Relaxed structures from a DFT study of the reaction Si-N + H2 → Si-H + H-N of one molecule with one Si-N bond in silicon-rich hydrogenated amorphous silicon nitride (SiN:H) with 13% H (modelled as Si52N56H16)

They can include metastable forms, forms that only their symmetry keeps from distorting, and reference structures, such as a clean host or a free molecule. Many lattices were held, and may come from another functional. Learned potentials proposed many of the starting structures, and made any amorphous part.

A cell of the film with the gas or its products, at a minimum along the reaction's path (18 H, 56 N and 52 Si atoms), relaxed in r2SCAN+rVV10:
126
Lattice="11.4863 -0.1544 0.0192 -0.1547 11.3908 0.1011 0.0189 0.1016 11.1727" pbc="T T T"
H 4.194 8.021 0.091
Si 7.418 6.856 0.212
N 4.779 5.549 0.254
Si 5.05 3.793 0.449
Si 2.119 3.201 0.569
H 7.716 5.51 0.729
N 8.974 10.443 0.811
Si 0.859 10.028 0.92
N 1.492 1.618 0.97
H 4.267 10.317 0.978
N -0.026 6.657 1.057
Si 4.764 7.106 1.108
Si 9.442 8.866 1.289
N 7.763 1.431 1.461
N 6.402 7.54 1.461
Si 10.468 5.178 1.71
N 11.104 8.979 1.711
Si 7.97 11.204 2
N 4.797 3.389 2.112
N 2.09 3.936 2.088
Si 4.9 10.745 2.249
N 6.565 10.239 2.292
N 1.782 10.63 2.309
H 7.435 3.81 2.384
Si 0.387 7.73 2.351
H 8.259 5.415 2.536
Si 1.805 0.916 2.607
Si 4.852 1.696 2.747
Si 6.969 8.603 2.727
Si 7.724 2.438 2.836
N 2.031 7.973 2.776
N 8.682 8.378 2.751
Si 0.594 4.169 2.903
Si 3.561 4.431 2.871
N 9.197 5.641 2.866
Si 3.425 6.854 2.907
H 8.731 11.285 3.271
N 3.257 1.401 3.535
Si 2.333 9.553 3.535
N 9.284 2.586 3.555
H 9.333 3.627 3.594
N 4.082 9.827 3.571
N 6.336 1.841 3.681
Si 9.369 7.126 3.763
N 11.088 7.15 3.816
N 0.525 1.001 3.933
Si 10.985 2.274 3.958
N 6.452 8.382 4.349
N 1.203 4.927 4.354
N 4.07 7.224 4.463
Si 4.83 8.773 4.707
H 6.673 5.815 4.812
Si 2.689 4.053 4.945
Si 0.449 6.352 4.941
N 1.439 9.834 5.078
Si 3.185 1.806 5.261
Si 6.389 1.981 5.366
Si 7.029 7.124 5.429
N 8.734 7.29 5.376
H 9.791 3.209 5.549
Si 0.759 11.39 5.486
N 10.773 2.926 5.705
H 6.995 3.291 5.728
N 1.675 7.214 5.726
H 9.305 1.092 5.769
H 7.217 0.887 5.902
N 4.786 1.714 5.925
Si 3.329 6.67 5.897
N 10.739 5.798 6.128
N 2.173 0.824 6.275
N 3.225 4.989 6.258
Si 1.183 8.667 6.419
N 4.677 9.142 6.399
Si 10.405 1.423 6.75
Si 9.867 7.187 6.706
H 5.093 10.021 6.705
N 10.942 11.183 6.657
Si 11.32 4.311 6.804
N 10.967 8.499 6.904
N 6.442 7.129 7.089
Si 4.774 7.663 7.333
Si 1.979 5.103 7.467
Si 4.937 1.39 7.621
H 7.562 11.3 7.777
N 0.435 2.163 7.896
H 10.373 4.191 7.908
H 8.438 4.278 7.854
Si 10.83 9.954 7.905
Si 1.943 1.323 7.96
N 1.986 8.699 8.02
H 4.909 11.336 8.007
N 9.407 1.918 8.086
N 6.417 2.137 8.185
N 7.593 4.704 8.226
N 3.52 2.06 8.281
Si 7.479 6.436 8.33
N 9.046 7.166 8.259
Si 7.866 1.18 8.4
Si 2.368 7.075 8.627
N 2.152 4.189 8.897
N 4.953 4.512 8.928
N 4.118 7.231 8.93
Si 6.443 3.68 8.982
Si 1.286 9.882 9.137
Si 10.779 2.217 9.164
Si 3.608 3.452 9.244
N 9.598 9.883 9.22
N 1.843 0.19 9.357
Si 9.673 8.111 9.64
Si 5.06 6.065 9.769
N 6.675 6.725 9.822
N 1.278 6.421 9.895
N 11.015 3.698 10.029
N 8.069 0.889 10.079
Si 1.088 4.657 10.152
N 10.796 0.928 10.324
H 9.001 5.195 10.264
Si 9.293 11.202 10.424
N 6.515 3.31 10.741
Si 0.279 7.568 10.66
N 1.237 9.071 10.719
Si 0.902 0.646 10.847
N 3.666 3.151 10.929
Si 9.617 4.081 11.022
Si 7.893 2.296 11.122
N 8.834 7.938 11.157

A cell of the film after the reaction (18 H, 56 N and 52 Si atoms), relaxed in r2SCAN+rVV10:
126
Lattice="11.4863 -0.1544 0.0192 -0.1547 11.3908 0.1011 0.0189 0.1016 11.1727" pbc="T T T"
H 4.222 8.039 0.092
N 4.795 5.561 0.245
Si 7.441 6.852 0.202
Si 5.074 3.811 0.459
Si 2.144 3.202 0.569
H 7.74 5.504 0.712
N 8.993 10.427 0.765
Si 0.884 10.032 0.915
N 1.533 1.615 0.961
N -0.014 6.662 1.047
H 4.238 10.404 0.975
Si 4.786 7.111 1.103
Si 9.464 8.863 1.269
N 7.795 1.407 1.466
N 6.426 7.524 1.457
Si 10.455 5.2 1.708
N 11.125 8.985 1.7
Si 7.986 11.161 1.959
N 4.819 3.416 2.124
N 2.077 3.912 2.101
N 6.562 10.222 2.235
Si 4.917 10.759 2.244
Si 0.404 7.735 2.341
N 1.803 10.635 2.307
H 7.739 3.758 2.405
Si 1.863 0.925 2.603
H 8.27 5.41 2.587
N 8.696 8.396 2.732
Si 6.983 8.603 2.708
Si 4.924 1.713 2.751
N 2.049 7.977 2.765
Si 7.837 2.372 2.876
Si 0.561 4.177 2.881
Si 3.551 4.433 2.869
N 9.211 5.682 2.861
Si 3.439 6.858 2.896
H 8.736 11.118 3.221
N 3.322 1.406 3.529
Si 2.352 9.556 3.526
N 4.099 9.83 3.555
N 6.396 1.918 3.728
N 9.28 2.075 3.756
Si 9.387 7.157 3.753
N 11.106 7.172 3.809
N 0.62 1.034 3.943
Si 10.998 2.252 3.945
N 1.165 4.912 4.348
N 6.47 8.414 4.337
N 4.091 7.223 4.451
H 9.013 1.465 4.558
Si 4.845 8.778 4.693
H 6.739 5.872 4.778
Si 2.659 4.059 4.927
Si 0.449 6.358 4.931
H 5.651 4.155 4.955
N 1.471 9.842 5.075
Si 6.1 2.765 5.192
Si 3.197 1.832 5.25
Si 7.062 7.167 5.418
N 8.763 7.344 5.368
H 9.808 3.223 5.509
Si 0.814 11.409 5.483
N 10.774 2.908 5.705
N 1.688 7.212 5.71
N 4.816 1.868 5.91
H 7.378 2.812 5.927
Si 3.343 6.666 5.883
H 9.22 1.053 5.967
N 10.743 5.808 6.125
N 3.216 4.986 6.239
N 2.236 0.821 6.285
Si 1.207 8.67 6.406
N 4.678 9.14 6.383
N 10.972 11.211 6.631
Si 9.886 7.208 6.697
H 5.061 10.032 6.697
Si 10.445 1.443 6.803
Si 11.324 4.319 6.793
N 10.992 8.514 6.89
N 6.461 7.146 7.075
Si 4.787 7.664 7.318
H 7.732 0.026 7.547
Si 1.988 5.101 7.463
Si 4.996 1.45 7.574
N 0.468 2.156 7.908
H 10.392 4.197 7.91
H 8.471 4.301 7.878
Si 10.858 9.97 7.88
H 4.967 11.383 7.879
Si 1.993 1.324 7.968
N 2.004 8.699 8.01
N 9.448 1.963 8.128
N 6.445 2.17 8.21
N 7.608 4.723 8.215
N 9.063 7.181 8.246
N 3.567 2.057 8.293
Si 7.495 6.454 8.319
Si 7.897 1.227 8.388
Si 2.387 7.076 8.618
N 2.178 4.189 8.895
N 4.977 4.523 8.929
N 4.135 7.238 8.918
Si 6.472 3.704 9.003
Si 1.311 9.888 9.125
Si 10.823 2.233 9.191
Si 3.638 3.455 9.248
N 9.622 9.896 9.188
N 1.877 0.189 9.357
Si 9.695 8.121 9.623
Si 5.077 6.077 9.762
N 6.692 6.737 9.813
N 1.308 6.428 9.895
N 11.051 3.714 10.046
N 8.086 0.885 10.063
Si 1.125 4.668 10.158
H 9.01 5.174 10.244
N 10.828 0.93 10.331
Si 9.319 11.206 10.398
Si 0.299 7.574 10.65
N 1.256 9.077 10.707
Si 0.936 0.644 10.845
N 6.546 3.326 10.761
N 3.696 3.163 10.936
Si 9.634 4.08 11.023
Si 7.911 2.284 11.129
N 8.858 7.932 11.139

A cell of the film with the gas or its products, at a minimum along the reaction's path (18 H, 56 N and 52 Si atoms), relaxed in r2SCAN+rVV10:
126
Lattice="11.4863 -0.1544 0.0192 -0.1547 11.3908 0.1011 0.0189 0.1016 11.1727" pbc="T T T"
H 4.138 8.023 0.139
Si 7.385 6.872 0.248
N 4.761 5.561 0.297
Si 5.029 3.809 0.511
Si 2.098 3.201 0.623
H 7.674 5.526 0.77
N 8.936 10.427 0.837
N 1.51 1.607 1.012
Si 0.841 10.012 0.969
H 4.233 10.338 1.026
N -0.067 6.652 1.098
Si 4.732 7.116 1.151
Si 9.412 8.86 1.323
N 7.887 1.458 1.548
N 6.366 7.571 1.487
Si 10.414 5.186 1.778
N 11.072 8.981 1.752
Si 7.981 11.193 2.058
N 4.756 3.413 2.173
N 2.022 3.912 2.154
N 6.539 10.269 2.331
Si 4.871 10.763 2.294
Si 0.351 7.729 2.387
N 1.765 10.623 2.351
H 7.513 3.793 2.48
H 8.22 5.371 2.643
Si 1.792 0.913 2.657
Si 4.828 1.717 2.802
N 1.996 7.973 2.816
N 8.643 8.398 2.784
Si 6.934 8.625 2.759
Si 3.494 4.434 2.92
N 9.154 5.679 2.901
Si 3.388 6.854 2.948
Si 7.76 2.419 2.95
Si 0.506 4.141 2.96
H 8.75 11.18 3.314
N 3.249 1.394 3.6
Si 2.304 9.553 3.578
N 4.052 9.832 3.613
N 6.31 1.858 3.728
Si 9.327 7.145 3.795
N 0.524 1.001 3.948
N 11.048 7.17 3.851
N 9.159 2.306 3.955
Si 10.93 2.267 4.114
N 1.132 4.912 4.407
N 6.41 8.391 4.38
N 4.027 7.225 4.506
Si 4.792 8.774 4.747
H 8.945 2.812 4.821
H 6.641 5.827 4.835
Si 2.637 4.044 4.992
Si 0.404 6.363 4.968
N 1.403 9.852 5.125
Si 3.169 1.798 5.33
Si 6.351 2.065 5.408
N 8.69 7.32 5.407
Si 6.99 7.133 5.458
Si 0.728 11.422 5.494
H 6.828 3.438 5.735
N 10.974 2.78 5.796
N 1.627 7.227 5.755
H 7.338 1.099 5.945
Si 3.277 6.67 5.938
N 4.784 1.68 5.993
N 10.686 5.82 6.151
N 3.174 4.99 6.295
N 2.138 0.823 6.357
N 4.637 9.138 6.442
Si 1.137 8.68 6.453
N 10.814 11.292 6.614
Si 11.241 4.29 6.729
Si 9.821 7.216 6.73
H 5.07 10.009 6.751
N 10.909 8.553 6.913
Si 10.783 1.562 6.985
N 6.403 7.122 7.12
Si 4.733 7.653 7.369
Si 1.902 5.086 7.489
Si 4.982 1.388 7.691
H 7.577 11.321 7.81
H 10.378 4.143 7.903
H 8.421 4.3 7.874
Si 10.775 10.015 7.899
Si 2.026 1.268 8.077
N 9.497 1.863 8.107
N 0.527 2.107 8.141
N 1.919 8.681 8.064
H 4.958 11.336 8.081
N 6.461 2.157 8.226
N 7.593 4.718 8.293
N 9.008 7.196 8.284
Si 7.919 1.199 8.428
N 3.564 2.045 8.367
Si 7.449 6.449 8.366
Si 2.324 7.055 8.657
N 2.143 4.198 8.935
Si 6.448 3.688 9.049
N 4.953 4.511 8.978
N 4.076 7.217 8.964
Si 1.257 9.879 9.169
Si 10.778 2.211 9.322
Si 3.601 3.469 9.295
N 9.587 9.907 9.25
N 1.893 0.141 9.447
Si 9.646 8.123 9.666
Si 5.034 6.069 9.81
N 1.253 6.415 9.945
N 6.644 6.738 9.856
H 5.938 9.435 9.957
N 8.099 0.937 10.119
N 10.987 3.726 10.092
H 6.187 10.126 10.1
Si 1.081 4.658 10.198
H 8.987 5.242 10.307
N 10.801 0.912 10.442
Si 9.287 11.204 10.479
Si 0.238 7.555 10.697
N 1.18 9.064 10.746
N 6.501 3.306 10.814
Si 0.924 0.625 10.918
N 3.648 3.175 10.982
Si 9.583 4.125 11.073
Si 7.905 2.322 11.194
N 8.808 7.943 11.183

A cell of the film with the gas or its products, at a minimum along the reaction's path (18 H, 56 N and 52 Si atoms), relaxed in r2SCAN+rVV10:
126
Lattice="11.4863 -0.1544 0.0192 -0.1547 11.3908 0.1011 0.0189 0.1016 11.1727" pbc="T T T"
H 3.303 7.787 0.12
N 4.719 5.562 0.191
N 5.844 8.142 0.405
Si 5.033 3.825 0.452
Si 2.116 3.217 0.584
Si 4.449 7.201 0.845
N 8.937 10.431 0.811
N 1.514 1.628 0.992
Si 0.814 10.025 0.952
H 7.226 6.119 1.102
N -0.038 6.656 1.066
H 4.257 10.363 1.054
Si 9.376 8.851 1.302
N 7.88 1.464 1.515
N 11.053 8.97 1.731
Si 10.456 5.182 1.756
Si 8.008 11.214 2.037
N 4.786 3.447 2.119
N 2.071 3.974 2.096
N 1.772 10.625 2.324
Si 4.9 10.799 2.32
H 7.548 3.817 2.393
Si 0.388 7.734 2.359
N 6.568 10.304 2.375
H 8.241 5.432 2.547
Si 1.805 0.921 2.625
H 6.179 7.591 2.62
Si 4.848 1.76 2.769
N 9.178 5.681 2.849
N 2.039 7.986 2.812
N 8.626 8.396 2.79
Si 7.779 2.453 2.903
Si 0.559 4.16 2.929
Si 3.546 4.489 2.874
Si 3.513 6.931 2.906
Si 6.956 8.761 3.057
H 8.805 11.208 3.276
N 3.259 1.425 3.557
Si 2.329 9.57 3.562
N 4.075 9.897 3.65
N 6.327 1.922 3.7
Si 9.357 7.124 3.772
N 11.084 7.156 3.818
N 0.536 1.002 3.909
N 9.189 2.344 3.896
Si 10.963 2.282 4.069
N 1.186 4.917 4.38
N 4.15 7.323 4.475
H 6.621 6.156 4.649
N 6.537 8.785 4.727
H 8.982 2.861 4.757
Si 4.829 8.905 4.848
Si 2.7 4.061 4.947
Si 0.47 6.375 4.934
N 1.426 9.866 5.104
Si 3.19 1.805 5.297
Si 0.892 0.039 5.357
Si 6.368 2.087 5.384
N 8.751 7.306 5.393
Si 7.045 7.309 5.494
H 6.794 3.472 5.734
N 1.702 7.248 5.71
N 11.002 2.783 5.753
H 7.392 1.146 5.895
Si 3.362 6.695 5.877
N 4.807 1.641 5.957
N 10.762 5.828 6.123
N 3.241 5.015 6.243
N 2.142 0.839 6.319
Si 1.188 8.688 6.431
N 4.566 9.169 6.549
N 10.825 11.298 6.575
Si 11.304 4.288 6.686
Si 9.89 7.211 6.702
Si 10.794 1.569 6.946
N 10.958 8.558 6.883
H 4.986 10.033 6.895
N 6.449 7.115 7.111
Si 1.961 5.097 7.439
Si 4.771 7.641 7.365
H 8.296 4.132 7.55
Si 4.99 1.363 7.658
H 7.599 11.297 7.768
H 10.437 4.14 7.854
Si 10.798 10.023 7.858
Si 2.024 1.265 8.044
N 9.501 1.861 8.062
N 0.531 2.113 8.112
N 1.94 8.681 8.059
H 4.964 11.319 8.089
N 6.472 2.121 8.185
N 7.665 4.619 8.181
N 9.062 7.166 8.243
N 3.568 2.02 8.324
Si 7.536 6.343 8.26
Si 7.934 1.176 8.388
Si 2.348 7.052 8.632
N 2.167 4.203 8.894
N 4.968 4.448 8.887
N 4.117 7.195 8.942
Si 6.48 3.658 8.988
Si 1.261 9.886 9.145
N 9.605 9.911 9.206
Si 10.771 2.23 9.283
Si 3.609 3.438 9.252
N 1.892 0.149 9.428
Si 9.653 8.123 9.629
Si 5.073 5.989 9.701
N 6.722 6.517 9.72
N 1.249 6.42 9.894
N 10.965 3.762 10.038
N 8.104 0.927 10.082
Si 1.083 4.664 10.146
N 10.801 0.933 10.413
Si 9.3 11.205 10.448
H 8.856 5.245 10.459
Si 0.239 7.557 10.666
N 1.146 9.085 10.72
N 6.52 3.321 10.762
Si 0.922 0.643 10.897
N 3.661 3.151 10.939
H 5.673 9.008 10.932
Si 9.587 4.111 11.078
N 8.756 7.985 11.114
Si 7.914 2.318 11.156
Si 7.208 7.231 11.205

A cell of the film with the gas or its products, at a minimum along the reaction's path (18 H, 56 N and 52 Si atoms), relaxed in r2SCAN+rVV10:
126
Lattice="10.9977 -0.0205 -0.093 -0.0211 11.4647 -0.0557 -0.0921 -0.0551 11.6884" pbc="T T T"
N 9.871 7.219 -0.07
N 7.266 10.771 0.003
Si 2.048 4.746 0.133
N 1.092 1.191 0.274
Si 5.232 3.828 0.315
N 3.006 8.471 0.28
Si 8.878 11.166 0.392
H 3.348 0.846 0.804
Si 5.889 11.406 0.816
N 8.862 1.397 0.933
Si 7.468 5.706 0.918
H 3.694 1.464 1.034
Si 7.809 2.805 0.995
Si 8.843 8.225 0.988
Si 4.582 8.609 0.973
N 8.686 4.335 1.084
H 4.555 2.853 1.174
Si 1.562 8.35 1.248
N 0.98 10.004 1.231
N 5.796 5.206 1.303
N 9.323 9.834 1.605
N 4.894 10.207 1.625
N 3.051 4.825 1.658
Si 1.076 1.592 1.962
N 8.031 7.01 2.013
N 0.773 3.345 2.113
Si 10.164 4.157 2.164
Si 4.465 5.804 2.217
N 4.338 7.548 2.355
Si 10.793 10.294 2.374
N 6.903 2.655 2.532
N 10.865 0.547 2.578
Si 9.413 1.369 2.585
Si 6.624 0.977 2.874
Si 2.208 3.96 2.947
N 10.291 5.712 2.891
N 1.615 7.783 2.872
Si 4.262 10.954 3.09
N 9.506 2.969 3.209
N 8.223 0.504 3.412
Si 8.698 6.277 3.447
Si 2.698 1.149 3.607
Si 3.183 8.126 3.595
Si 0.704 6.492 3.711
Si 7.923 3.322 3.797
H 0.018 9.657 3.762
N 7.562 4.991 3.926
N 4.613 5.451 3.891
N 1.804 5.217 3.988
N 3.554 9.707 4.047
N 5.519 0.369 4.091
N 3.062 2.821 4.054
H 6.723 8.301 4.51
Si 6.04 5.148 4.801
Si 3.19 5.696 4.845
N 8.989 7.187 4.913
Si 8.449 0.794 5.076
N 2.991 7.337 5.129
N 2.278 0.362 5.152
N 7.917 2.443 5.296
H 9.86 0.64 5.451
N 5.537 3.643 5.524
Si 3.822 3.234 5.631
Si 10.559 6.604 5.609
Si 7.439 7.61 5.612
Si 3.087 10.369 5.586
N 7.435 11.053 5.718
Si 5.842 0.117 5.811
H 9.505 9.642 5.765
H 10.241 5.199 6.003
N 6.465 6.264 6.075
H -0.039 10.675 6.054
H 0.673 2.191 6.201
N 3.26 4.767 6.219
Si 1.815 1.316 6.54
Si 6.743 2.884 6.461
N 4.552 10.657 6.47
Si 2.242 7.702 6.636
N 2.091 9.4 6.637
Si 8.43 10.076 6.646
N 6.08 1.425 6.95
N 3.255 2.204 6.929
N 0.599 7.195 7.007
N 7.625 8.599 7
Si 0.664 10.252 7.248
N 7.107 4.028 7.721
Si 3.938 5.354 7.678
Si 6.26 5.579 7.682
N 3.276 6.966 7.818
N 1.432 0.24 7.861
N 8.88 11.062 8.007
H 8.24 0.352 8.234
H 8.014 4.001 8.186
Si 4.596 10.543 8.248
N 10.695 9.326 8.33
Si 6.92 8.364 8.518
Si 5.63 1.168 8.598
Si 3.673 2.491 8.628
Si 0.038 7.653 8.604
H 9.809 6.834 8.749
N 5.255 8.953 8.687
N 3.511 4.176 8.889
N 6.827 6.69 8.952
Si 4.011 7.796 9.135
Si 2.52 -0.013 9.197
Si 9.417 10.075 9.301
H 6.82 1.313 9.478
N 7.981 9.082 9.674
N 2.68 1.646 9.775
H 0.246 2.695 9.967
N 1.035 7.544 10.028
N 4.513 6.405 10.151
N 1.788 10.385 10.297
Si 3.755 4.884 10.446
Si 2.336 8.713 10.36
H 6.84 2.986 10.477
Si 6.159 6.632 10.652
Si 1.447 2.397 10.811
H 9.244 7.033 10.755
N 9.964 10.792 10.796
Si 7.258 9.07 11.265
H 5.067 0.557 11.475
N 6.568 2.961 11.454
Si 0.465 6.795 11.542
N 5.783 8.206 11.495
Si 0.653 10.937 11.476

A cell of the film after the reaction (18 H, 56 N and 52 Si atoms), relaxed in r2SCAN+rVV10:
126
Lattice="10.9977 -0.0205 -0.093 -0.0211 11.4647 -0.0557 -0.0921 -0.0551 11.6884" pbc="T T T"
N 9.848 7.216 -0.066
H 5.004 0.579 -0.039
N 7.233 10.781 0.001
Si 2.043 4.716 0.141
N 1.152 1.149 0.291
N 2.987 8.477 0.282
Si 8.855 11.164 0.401
Si 5.874 11.377 0.877
N 8.865 1.384 0.977
Si 7.806 2.788 1.033
Si 7.474 5.701 0.953
Si 8.831 8.227 1.004
Si 4.565 8.583 0.978
N 8.674 4.319 1.119
H 4.565 2.789 1.195
N 0.952 9.972 1.228
Si 1.545 8.324 1.252
N 5.895 5.16 1.517
N 9.297 9.845 1.611
N 3.028 4.803 1.671
N 4.923 10.145 1.671
Si 1.084 1.569 1.963
H 6 4.253 2.017
N 8.054 7.015 2.038
N 0.756 3.32 2.111
Si 10.153 4.135 2.189
Si 4.439 5.766 2.226
N 4.311 7.507 2.341
Si 10.779 10.277 2.377
N 10.877 0.529 2.598
Si 9.422 1.347 2.625
N 6.891 2.653 2.576
Si 6.618 0.959 2.912
Si 2.189 3.941 2.948
N 10.279 5.688 2.913
N 1.596 7.756 2.876
Si 4.267 10.916 3.097
N 9.505 2.949 3.246
N 8.219 0.501 3.453
Si 8.692 6.266 3.473
Si 2.713 1.132 3.573
Si 3.167 8.091 3.591
Si 0.69 6.469 3.725
H -0.009 9.62 3.755
Si 7.933 3.305 3.853
N 4.588 5.421 3.905
N 3.058 2.801 4.037
N 7.559 4.973 3.968
N 1.779 5.186 4.002
N 3.542 9.673 4.04
N 5.498 0.35 4.112
H 6.713 8.262 4.526
Si 6.019 5.131 4.824
Si 3.167 5.668 4.851
N 8.977 7.163 4.948
N 2.256 0.323 5.1
Si 8.429 0.773 5.122
N 2.975 7.309 5.13
N 7.908 2.425 5.346
H 9.835 0.603 5.505
N 5.515 3.619 5.533
Si 3.792 3.211 5.619
Si 10.548 6.575 5.624
Si 7.42 7.581 5.64
Si 3.058 10.338 5.571
N 7.396 11.038 5.745
Si 5.804 0.095 5.827
H 9.436 9.607 5.772
H 10.921 10.511 5.868
H 10.239 5.165 6.008
H 0.606 2.145 6.104
N 6.439 6.24 6.103
N 3.24 4.743 6.223
Si 1.747 1.28 6.469
Si 6.707 2.861 6.487
N 4.513 10.627 6.468
Si 2.23 7.67 6.639
N 2.07 9.362 6.62
Si 8.382 10.05 6.668
N 3.169 2.184 6.883
N 6.022 1.406 6.953
N 0.587 7.166 7.019
N 7.582 8.576 7.024
Si 0.611 10.181 7.188
N 7.067 4 7.749
Si 3.904 5.326 7.685
Si 6.227 5.552 7.709
N 1.342 0.188 7.769
N 3.262 6.943 7.828
N 8.842 11.043 8.021
H 7.958 3.956 8.241
Si 4.522 10.515 8.247
H 8.193 0.325 8.254
N 10.653 9.293 8.316
Si 6.883 8.347 8.544
Si 5.5 1.161 8.579
Si 3.547 2.473 8.582
Si 0.013 7.625 8.61
N 5.217 8.937 8.707
H 9.789 6.796 8.755
N 3.439 4.162 8.883
N 6.799 6.669 8.98
Si 2.405 -0.039 9.129
Si 3.985 7.768 9.154
Si 9.395 10.059 9.308
H 6.681 1.298 9.472
N 2.466 1.633 9.645
N 7.958 9.065 9.692
N 1.007 7.525 10.034
H 0.088 2.685 10.103
N 4.488 6.375 10.188
N 1.734 10.358 10.266
Si 2.306 8.698 10.359
H 6.989 2.648 10.509
Si 3.746 4.844 10.455
H 4.398 2.043 10.7
Si 6.137 6.603 10.671
H 9.242 7.085 10.739
Si 1.374 2.376 10.809
N 9.944 10.793 10.802
Si 7.234 9.067 11.281
N 6.634 2.852 11.439
Si 4.933 3.132 11.534
Si 0.445 6.769 11.547
N 5.768 8.183 11.503
Si 0.644 10.912 11.48
